Relaxed point defects in Ba2NbNiO6 (P63/mmc)

Each is one defect in a periodic cell, named by the atoms that it adds and removes. Nearby atoms may have rearranged, and its site needn't be the most stable one. Unless it was free, the lattice is the bulk crystal's, which may come from another functional.

One O vacancy (Ba64Nb32Ni32O191), relaxed in r2SCAN+U:
319
Lattice="5.7212 -9.9094 0 5.7212 9.9094 0 0 0 37.454" pbc="T T T"
O 2.861 0.001 -0.002
O 8.582 0.001 0
Nb 5.722 -3.3 1.261
Nb 2.861 1.653 1.263
Nb 8.582 1.655 1.267
Nb 5.72 6.609 1.261
O 4.327 -4.108 2.305
O 7.122 -4.106 2.305
O 5.727 -1.685 2.304
O 1.464 0.85 2.315
O 4.257 0.85 2.315
O 7.183 0.854 2.318
O 9.98 0.854 2.318
O 2.861 3.268 2.31
O 8.582 3.27 2.306
O 4.321 5.804 2.305
O 7.115 5.802 2.305
O 5.716 8.225 2.304
Ba 5.721 -6.602 2.393
Ba 2.861 -1.656 2.391
Ba 8.582 -1.648 2.39
Ba 5.721 3.307 2.393
Ni 2.861 -4.954 3.543
Ni 8.582 -4.949 3.527
Ni 0.003 0.001 3.54
Ni 5.718 0.001 3.54
Ba 5.711 -3.297 4.725
Ba 2.861 1.649 4.724
Ba 8.582 1.664 4.732
Ba 5.732 6.613 4.725
O 5.747 -8.217 4.816
O 4.334 -5.815 4.784
O 7.111 -5.796 4.78
O 2.861 -3.292 4.786
O 8.582 -3.246 4.791
O 1.468 -0.871 4.766
O 4.253 -0.871 4.766
O 7.191 -0.838 4.79
O 9.972 -0.838 4.79
O 5.696 1.692 4.816
O 4.332 4.113 4.78
O 7.108 4.095 4.784
Nb 2.861 -1.654 5.838
Nb 8.582 -1.629 5.846
Nb 5.727 -6.599 5.852
Nb 5.715 3.31 5.852
Ba 8.582 -4.894 7.036
O 2.861 -0.069 7.041
Ba 2.861 -4.938 7.112
O 5.719 -4.913 7.072
O 4.332 -2.512 7.076
O 7.123 -2.487 7.075
O 8.582 0.039 7.079
O 1.466 2.538 7.108
O 4.256 2.538 7.108
O 7.182 2.461 7.08
O 9.981 2.461 7.08
O 5.724 4.996 7.072
O 4.32 7.422 7.075
O 7.11 7.398 7.076
Ba 0.014 0 7.15
Ba 5.707 0 7.15
Ni 5.726 -3.308 8.122
Ni 2.861 1.636 8.062
Ni 8.582 1.65 8.122
Ni 5.717 6.601 8.122
Ba 5.64 -6.59 9.363
O 4.506 -4.001 9.363
O 6.95 -4.028 9.363
O 5.728 -1.904 9.363
Ba 8.582 -1.665 9.363
Ba 2.861 -1.638 9.363
O 7.367 0.947 9.363
O 9.796 0.947 9.363
O 1.634 1.092 9.363
O 4.087 1.092 9.363
O 8.582 3.055 9.363
Ba 5.802 3.319 9.363
O 4.493 5.881 9.363
O 6.936 5.909 9.363
O 5.714 8.005 9.363
Ni 5.726 -3.308 10.604
Ni 8.582 1.65 10.605
Ni 5.717 6.602 10.604
Ni 2.861 1.636 10.665
Ba 2.861 -4.938 11.615
Ba 0.014 0 11.576
Ba 5.707 0 11.576
O 8.582 0.039 11.648
O 1.466 2.539 11.618
O 4.256 2.539 11.618
O 7.182 2.461 11.646
O 9.981 2.461 11.646
O 5.719 -4.913 11.655
Ba 8.582 -4.894 11.691
O 4.332 -2.511 11.651
O 7.123 -2.487 11.651
O 2.861 -0.069 11.685
O 5.724 4.996 11.655
O 4.32 7.422 11.651
O 7.11 7.398 11.651
Nb 5.727 -6.599 12.874
Nb 2.861 -1.654 12.889
Nb 8.582 -1.629 12.881
Nb 5.715 3.31 12.874
O 5.747 -8.217 13.91
O 4.334 -5.815 13.943
O 7.111 -5.796 13.946
O 2.861 -3.292 13.941
O 8.582 -3.246 13.936
O 7.191 -0.838 13.936
O 9.972 -0.838 13.936
O 5.696 1.692 13.91
O 4.332 4.113 13.946
O 7.108 4.094 13.943
Ba 5.711 -3.297 14.002
O 1.468 -0.871 13.96
O 4.253 -0.871 13.96
Ba 2.861 1.649 14.003
Ba 8.582 1.664 13.994
Ba 5.732 6.612 14.002
Ni 2.861 -4.954 15.184
Ni 8.582 -4.949 15.2
Ni 0.003 0.001 15.186
Ni 5.718 0.001 15.186
Ba 5.721 -6.602 16.334
Ba 2.861 -1.656 16.335
Ba 8.582 -1.648 16.337
Ba 5.721 3.307 16.334
O 4.327 -4.108 16.421
O 7.122 -4.106 16.421
O 5.727 -1.685 16.423
O 1.464 0.85 16.412
O 4.257 0.85 16.412
O 7.183 0.853 16.409
O 9.98 0.853 16.409
O 2.861 3.268 16.417
O 8.582 3.27 16.421
O 4.321 5.804 16.421
O 7.115 5.802 16.421
O 5.716 8.225 16.423
Nb 5.722 -3.3 17.465
Nb 2.861 1.653 17.463
Nb 8.582 1.655 17.46
Nb 5.72 6.609 17.465
Ba 5.721 -9.907 18.731
O 4.291 -7.431 18.732
Ba 2.861 -4.953 18.731
O 5.723 -4.954 18.733
O 1.429 -2.476 18.735
O 4.292 -2.476 18.735
O 7.152 -2.476 18.737
O 10.011 -2.476 18.737
O 2.861 0.001 18.729
Ba 5.722 0.003 18.731
O 8.582 0.001 18.727
O 1.431 2.478 18.731
O 4.291 2.478 18.731
O 7.151 2.478 18.732
Ba 2.861 4.956 18.735
O 5.72 4.955 18.733
Nb 5.721 -6.604 20.002
Nb 2.861 -1.65 20.002
Nb 8.582 -1.65 20.003
Nb 5.722 3.305 20.002
O 5.721 -8.218 21.047
O 4.323 -5.798 21.047
O 7.119 -5.798 21.047
O 2.861 -3.263 21.048
O 1.463 -0.842 21.047
O 4.258 -0.842 21.047
O 7.184 -0.84 21.047
O 9.979 -0.84 21.047
O 5.721 1.691 21.047
O 4.324 4.111 21.047
O 7.119 4.112 21.047
Ba 5.721 -3.301 21.129
O 8.582 -3.262 21.05
Ba 2.861 1.653 21.129
Ba 8.582 1.653 21.128
Ba 5.721 6.608 21.129
Ni 5.721 -9.907 22.276
Ni 2.861 -4.953 22.277
Ni 5.721 0.002 22.276
Ni 2.861 4.956 22.277
Ba 5.721 -6.604 23.466
O 4.332 -4.103 23.525
O 7.111 -4.104 23.525
O 5.721 -1.697 23.524
Ba 2.861 -1.649 23.467
Ba 8.582 -1.649 23.467
O 1.471 0.851 23.525
O 4.25 0.851 23.525
O 7.192 0.852 23.525
O 9.972 0.852 23.525
O 2.861 3.258 23.525
Ba 5.721 3.305 23.466
O 8.582 3.258 23.524
O 4.332 5.806 23.525
O 7.111 5.806 23.525
O 5.721 8.213 23.524
Nb 5.721 -3.301 24.582
Nb 2.861 1.654 24.582
Nb 8.582 1.654 24.582
Nb 5.721 6.608 24.582
O 4.321 -7.412 25.809
O 7.122 -7.413 25.809
O 5.721 -4.987 25.809
O 1.46 -2.458 25.809
O 4.261 -2.458 25.809
O 7.181 -2.458 25.809
O 9.982 -2.458 25.809
O 2.861 -0.032 25.809
O 8.582 -0.032 25.809
O 4.321 2.497 25.809
O 7.122 2.497 25.809
O 5.721 4.922 25.809
Ba 5.721 -9.907 25.872
Ba 2.861 -4.953 25.873
Ba 8.582 -4.952 25.873
Ba 5.721 0.002 25.872
Ni 5.721 -6.604 26.852
Ni 2.861 -1.649 26.852
Ni 8.582 -1.649 26.852
Ni 5.721 3.305 26.852
O 5.721 -8.008 28.09
O 4.505 -5.902 28.09
O 6.937 -5.902 28.09
Ba 5.721 -3.301 28.09
O 2.861 -3.053 28.09
O 8.582 -3.053 28.09
O 1.645 -0.948 28.09
O 4.076 -0.948 28.09
O 7.366 -0.947 28.09
O 9.798 -0.947 28.09
Ba 2.861 1.654 28.09
Ba 8.582 1.654 28.09
O 5.721 1.902 28.09
O 4.505 4.007 28.09
O 6.937 4.007 28.09
Ba 5.721 6.609 28.09
Ni 5.721 -6.604 29.328
Ni 2.861 -1.649 29.328
Ni 8.582 -1.649 29.328
Ni 5.721 3.305 29.328
Ba 5.721 -9.907 30.308
Ba 2.861 -4.952 30.308
Ba 8.582 -4.952 30.308
Ba 5.721 0.002 30.308
O 4.321 -7.412 30.372
O 7.122 -7.413 30.372
O 5.721 -4.987 30.371
O 1.46 -2.458 30.372
O 4.261 -2.458 30.372
O 7.181 -2.458 30.372
O 9.982 -2.458 30.372
O 2.861 -0.032 30.371
O 8.582 -0.032 30.371
O 4.321 2.497 30.372
O 7.122 2.497 30.372
O 5.721 4.923 30.371
Nb 5.721 -3.301 31.598
Nb 2.861 1.654 31.598
Nb 8.582 1.654 31.598
Nb 5.721 6.608 31.598
Ba 5.721 -6.604 32.714
O 4.332 -4.103 32.656
O 7.111 -4.104 32.655
O 5.721 -1.697 32.656
Ba 2.861 -1.649 32.714
Ba 8.582 -1.649 32.714
O 1.471 0.851 32.656
O 4.25 0.851 32.656
O 7.192 0.852 32.656
O 9.972 0.852 32.656
O 2.861 3.258 32.656
Ba 5.721 3.305 32.714
O 8.582 3.258 32.656
O 4.332 5.806 32.655
O 7.111 5.806 32.656
O 5.721 8.213 32.656
Ni 5.721 -9.907 33.905
Ni 2.861 -4.953 33.904
Ni 5.721 0.003 33.905
Ni 2.861 4.957 33.903
O 5.721 -8.218 35.133
O 4.323 -5.798 35.134
O 7.119 -5.798 35.133
O 2.861 -3.263 35.132
Ba 5.721 -3.301 35.051
O 8.582 -3.262 35.13
O 1.463 -0.841 35.134
O 4.258 -0.841 35.134
O 7.184 -0.84 35.134
O 9.979 -0.84 35.134
Ba 2.861 1.654 35.052
O 5.721 1.691 35.133
Ba 8.582 1.653 35.053
O 4.324 4.111 35.133
O 7.119 4.112 35.134
Ba 5.721 6.609 35.051
Nb 5.721 -6.604 36.179
Nb 2.861 -1.65 36.178
Nb 8.582 -1.65 36.178
Nb 5.722 3.305 36.179
Ba 5.721 -9.907 37.449
O 4.291 -7.431 37.449
Ba 2.861 -4.953 37.449
O 5.723 -4.954 37.447
O 1.429 -2.476 37.446
O 4.292 -2.476 37.446
O 7.152 -2.476 37.444
O 10.011 -2.476 37.444
Ba 5.722 0.003 37.449
O 1.431 2.478 37.449
O 4.291 2.478 37.449
O 7.151 2.478 37.449
Ba 2.861 4.956 37.445
O 5.72 4.956 37.447
